Relaxed structures: P42/mnm SnO2(101) on R-3 CaPtF6(11-20)

3 cells of SnO2(101) on 2 of CaPtF6(11-20), with [11-1] along [2-201]; the film is strained by +4.8% and +2.1% in the plane and −2.7% along its normal. The learned potential PET-MAD placed the film on the substrate, for up to three pairs of terminations. DFT then relaxed up to 6 Å on each side of the interface, with the rest of the substrate held and the rest of the film rigid, and the same atoms of each slab alone.

The interface (16 Ca, 96 F, 84 O, 16 Pt and 42 Sn atoms), relaxed in r2SCAN+rVV10:
254
Lattice="1.3326 7.5686 0 -11.555 0 0 0 0 51.84" pbc="T T F"
F -8.15 6.731 6.716
F -2.373 6.731 6.716
F -8.39 1.841 7.324
F -2.612 1.841 7.324
F -5.559 7.046 7.481
F 0.219 7.046 7.481
Pt -8.576 0.059 8.144
Pt -2.799 0.059 8.144
Ca -7.982 3.832 8.349
Ca -2.204 3.832 8.349
F -10.292 0.657 8.905
F -4.515 0.657 8.905
F -5.949 3.251 8.972
F -0.172 3.251 8.972
F -7.434 5.902 9.017
F -1.656 5.902 9.017
F -7.624 0.885 9.657
F -1.847 0.885 9.657
F -10.355 5.446 9.795
F -4.577 5.446 9.795
F -9.154 3.14 10.051
F -3.377 3.14 10.051
Ca -5.786 0.011 10.601
Ca -0.008 0.011 10.601
Pt -10.882 3.782 10.659
Pt -5.104 3.782 10.659
F -6.839 4.403 11.271
F -1.061 4.403 11.271
F -5.57 2.096 11.483
F 0.207 2.096 11.483
F -8.305 6.915 11.62
F -2.527 6.915 11.62
F -8.359 1.724 12.336
F -2.582 1.724 12.336
F -10.011 4.359 12.28
F -4.234 4.359 12.28
F -5.628 6.95 12.464
F 0.149 6.95 12.464
Pt -8.666 0 13.172
Pt -2.889 0 13.172
Ca -8 3.784 13.172
Ca -2.222 3.784 13.172
F -10.371 0.619 13.88
F -4.594 0.619 13.88
F -7.667 5.852 14.028
F -1.889 5.852 14.028
F -6.066 3.125 14.142
F -0.288 3.125 14.142
F -7.712 0.659 14.736
F -1.934 0.659 14.736
F -10.555 5.501 14.85
F -4.778 5.501 14.85
F -9.183 3.166 14.998
F -3.406 3.166 14.998
Ca -5.777 0 15.706
Ca 0 0 15.706
Pt -5.111 3.784 15.706
Pt 0.666 3.784 15.706
F -6.816 4.403 16.414
F -1.039 4.403 16.414
F -5.445 2.067 16.562
F 0.333 2.067 16.562
F -8.288 6.909 16.676
F -2.511 6.909 16.676
F -9.934 4.444 17.27
F -4.157 4.444 17.27
F -8.333 1.717 17.384
F -2.555 1.717 17.384
F -5.628 6.95 17.532
F 0.149 6.95 17.532
Pt -8.666 0 18.24
Pt -2.889 0 18.24
Ca -8 3.784 18.24
Ca -2.222 3.784 18.24
F -10.371 0.619 18.948
F -4.594 0.619 18.948
F -7.667 5.852 19.095
F -1.889 5.852 19.095
F -6.066 3.125 19.21
F -0.288 3.125 19.21
F -7.712 0.659 19.804
F -1.934 0.659 19.804
F -10.555 5.501 19.918
F -4.778 5.501 19.918
F -9.183 3.166 20.065
F -3.406 3.166 20.065
Ca -5.777 0 20.773
Ca 0 0 20.773
Pt -5.111 3.784 20.773
Pt 0.666 3.784 20.773
F -6.821 4.343 21.521
F -1.012 4.417 21.508
F -5.425 2.074 21.635
F 0.352 2.056 21.576
F -2.431 7.041 21.616
F -8.273 7.235 21.774
F -9.857 4.393 22.304
F -4.073 4.486 22.251
F -2.524 1.752 22.48
F -5.779 6.816 22.581
F 0.151 7.108 22.647
F -7.996 1.613 22.858
Pt -2.953 0.037 23.271
Ca -7.932 3.754 23.441
Ca -2.145 3.772 23.351
Pt -7.38 7.485 23.461
F -4.723 0.494 23.922
F 0.009 2.761 23.964
F -2.074 5.899 24.025
F -8.261 5.88 24.093
F -10.277 0.659 24.323
F -6.01 4.79 24.278
F -3.948 2.993 24.435
F 0.411 5.416 24.563
F -2.144 0.56 24.976
F -7.834 0.075 25.195
F -6.363 2.399 25.273
F -9.263 3.63 25.28
Pt 0.36 3.766 25.546
F -1.563 3.823 25.634
Pt -5.119 3.855 25.675
F -4.011 5.44 25.797
Ca 1.156 7.329 25.799
Ca -5.759 0.253 25.942
F -11.065 2.063 26.578
F -4.267 2.632 27.004
F -6.325 4.716 26.967
F 0.364 5.127 27.005
O -6.992 2.06 28.036
O -4.513 7.075 28.049
O -9.945 7.27 28.005
O -1.671 1.861 28.119
O -8.838 4.467 28.12
O -2.615 4.76 28.142
Sn -3.158 2.932 28.844
Sn -7.052 3.921 28.831
Sn 0.182 1.529 28.868
Sn -10.368 5.397 28.923
Sn -7.459 0.345 28.98
Sn -2.715 6.507 28.99
O -5.014 3.813 29.549
O -4.011 0.989 29.574
O -9.323 1.322 29.558
O 0.273 3.555 29.552
O -6.939 6.091 29.555
O -0.65 6.38 29.566
O -0.565 1.268 30.741
O -2.593 3.48 30.735
O -7.824 3.783 30.722
O -9.801 6.048 30.74
O -6.872 0.991 30.777
O -3.606 6.308 30.766
Sn -4.893 0.72 31.441
Sn -8.606 1.959 31.429
Sn -0.622 3.236 31.42
Sn -4.301 4.443 31.425
Sn -7.842 5.751 31.42
Sn 0.028 7.003 31.429
O -9.273 0.127 32.186
O -2.968 0.435 32.186
O -4.983 2.645 32.193
O -10.24 2.98 32.182
O -0.691 5.178 32.175
O -5.937 5.471 32.19
O -0.569 0.007 33.258
O -5.778 0.338 33.255
O -7.828 2.53 33.258
O -1.482 2.861 33.255
O -3.532 5.053 33.258
O -8.741 5.384 33.255
Sn -2.228 1.026 34.009
Sn -5.858 2.287 34.009
Sn -9.487 3.549 34.009
Sn -1.562 4.81 34.009
Sn -5.192 6.072 34.009
Sn -8.821 7.333 34.009
O -10.236 1.713 34.762
O -3.888 2.044 34.76
O -5.94 4.236 34.762
O 0.408 4.567 34.76
O -1.644 6.759 34.762
O -6.851 7.09 34.76
O -1.496 1.585 35.845
O -6.704 1.916 35.842
O -8.755 4.108 35.845
O -2.409 4.438 35.842
O -4.459 6.631 35.845
O -9.668 6.961 35.842
Sn -7.451 0.081 36.595
Sn -11.08 1.342 36.596
Sn -3.155 2.604 36.595
Sn -6.784 3.865 36.596
Sn -10.414 5.127 36.595
Sn -2.488 6.388 36.596
O -3.903 0.768 37.348
O -9.11 1.098 37.346
O 0.393 3.291 37.348
O -4.814 3.621 37.346
O -6.867 5.814 37.348
O -0.518 6.144 37.346
O -6.718 0.639 38.431
O -0.372 0.97 38.428
O -2.422 3.162 38.431
O -7.631 3.493 38.428
O -9.681 5.685 38.431
O -3.335 6.016 38.428
Sn -4.747 0.397 39.182
Sn -8.377 1.658 39.182
Sn -0.452 2.92 39.182
Sn -4.081 4.181 39.182
Sn -7.711 5.442 39.182
Sn 0.215 6.704 39.182
O -2.777 0.153 39.933
O -4.83 2.346 39.934
O -10.037 2.676 39.933
O -0.534 4.868 39.934
O -5.741 5.199 39.933
O -7.793 7.391 39.934
O -5.625 0.035 41.005
O -7.634 2.246 41.006
O -1.329 2.558 41.005
O -3.338 4.769 41.006
O -8.588 5.08 41.005
O 0.958 7.292 41.006
Sn -2.018 0.74 41.769
Sn -5.71 1.964 41.769
Sn -9.277 3.263 41.769
Sn -1.414 4.487 41.769
Sn -4.981 5.786 41.769
Sn -8.673 7.01 41.769
O -10.012 1.413 42.43
O -3.734 1.709 42.428
O -5.716 3.935 42.43
O 0.562 4.232 42.428
O -1.42 6.458 42.43
O -6.697 6.755 42.428
O -1.325 1.363 43.652
O -6.589 1.663 43.651
O -8.584 3.886 43.652
O -2.294 4.186 43.651
O -4.288 6.408 43.652
O -9.553 6.709 43.651
Sn -10.771 1.22 44.294
Sn -3.197 2.276 44.294
Sn -6.475 3.742 44.294
Sn -10.456 4.799 44.294
Sn -2.179 6.265 44.294
Sn -6.16 7.322 44.294
O -3.691 0.484 45.116
O -8.966 0.777 45.121
O -10.95 3.007 45.116
O -4.67 3.3 45.121
O -6.654 5.53 45.116
O -0.374 5.822 45.121

The strained slab of P42/mnm SnO2(101) alone (84 O and 42 Sn atoms), relaxed in r2SCAN+rVV10:
126
Lattice="1.3326 7.5686 0 -11.555 0 0 0 0 30.24" pbc="T T F"
O -1.633 1.94 6.605
O -6.908 2.236 6.603
O -8.893 4.463 6.605
O -2.612 4.758 6.603
O -4.597 6.985 6.605
O -9.871 7.281 6.603
Sn -7.401 0.444 7.425
Sn 0.172 1.498 7.425
Sn -3.105 2.967 7.426
Sn -7.088 4.021 7.425
Sn -10.364 5.49 7.425
Sn -2.792 6.543 7.425
O -4.006 1.047 8.064
O -9.267 1.35 8.065
O 0.29 3.57 8.064
O -4.972 3.873 8.065
O -6.969 6.093 8.064
O -0.676 6.395 8.065
O -6.856 1.001 9.283
O -0.58 1.293 9.283
O -2.56 3.524 9.283
O -7.839 3.815 9.283
O -9.819 6.047 9.283
O -3.543 6.338 9.283
Sn -4.883 0.746 9.95
Sn -8.578 1.97 9.951
Sn -0.587 3.269 9.95
Sn -4.282 4.493 9.951
Sn -7.846 5.791 9.95
Sn 0.014 7.016 9.951
O -9.268 0.156 10.708
O -2.964 0.467 10.708
O -4.973 2.679 10.708
O -10.222 2.99 10.708
O -0.677 5.202 10.708
O -5.927 5.513 10.708
O -0.559 0.036 11.782
O -5.768 0.367 11.779
O -7.818 2.559 11.782
O -1.472 2.89 11.779
O -3.522 5.082 11.782
O -8.731 5.413 11.779
Sn -2.218 1.055 12.533
Sn -5.848 2.316 12.533
Sn -9.477 3.578 12.533
Sn -1.552 4.839 12.533
Sn -5.181 6.101 12.533
Sn -8.811 7.362 12.533
O -10.226 1.742 13.286
O -3.878 2.073 13.284
O -5.93 4.265 13.286
O 0.418 4.596 13.284
O -1.634 6.788 13.286
O -6.841 7.119 13.284
O -1.485 1.614 14.369
O -6.694 1.945 14.366
O -8.745 4.137 14.369
O -2.398 4.467 14.366
O -4.449 6.66 14.369
O -9.657 6.99 14.366
Sn -7.44 0.11 15.119
Sn -11.07 1.371 15.119
Sn -3.145 2.633 15.119
Sn -6.774 3.894 15.119
Sn -10.404 5.156 15.119
Sn -2.478 6.417 15.119
O -3.893 0.797 15.872
O -9.1 1.127 15.87
O 0.403 3.32 15.872
O -4.804 3.65 15.87
O -6.856 5.843 15.872
O -0.508 6.173 15.87
O -6.708 0.668 16.955
O -0.361 0.999 16.952
O -2.412 3.191 16.955
O -7.621 3.522 16.952
O -9.671 5.714 16.955
O -3.325 6.045 16.952
Sn -4.737 0.426 17.706
Sn -8.367 1.687 17.706
Sn -0.441 2.949 17.706
Sn -4.071 4.21 17.706
Sn -7.7 5.471 17.706
Sn 0.225 6.733 17.706
O -2.767 0.182 18.456
O -4.819 2.374 18.458
O -10.026 2.705 18.456
O -0.524 4.897 18.458
O -5.73 5.228 18.456
O -7.783 7.42 18.458
O -5.614 0.064 19.529
O -7.624 2.275 19.53
O -1.319 2.587 19.529
O -3.328 4.798 19.53
O -8.578 5.109 19.529
O 0.968 7.321 19.53
Sn -2.007 0.769 20.293
Sn -5.7 1.993 20.293
Sn -9.266 3.292 20.293
Sn -1.404 4.516 20.293
Sn -4.971 5.815 20.293
Sn -8.663 7.039 20.293
O -10.002 1.442 20.954
O -3.724 1.738 20.952
O -5.706 3.964 20.954
O 0.572 4.261 20.952
O -1.41 6.487 20.954
O -6.687 6.784 20.952
O -1.315 1.392 22.175
O -6.579 1.692 22.175
O -8.574 3.915 22.175
O -2.283 4.215 22.175
O -4.278 6.437 22.175
O -9.542 6.738 22.175
Sn -10.761 1.248 22.818
Sn -3.186 2.305 22.818
Sn -6.465 3.771 22.818
Sn -10.445 4.828 22.818
Sn -2.169 6.294 22.818
Sn -6.15 7.351 22.818
O -3.681 0.513 23.64
O -8.956 0.806 23.645
O -10.94 3.036 23.64
O -4.66 3.329 23.645
O -6.644 5.559 23.64
O -0.364 5.852 23.645
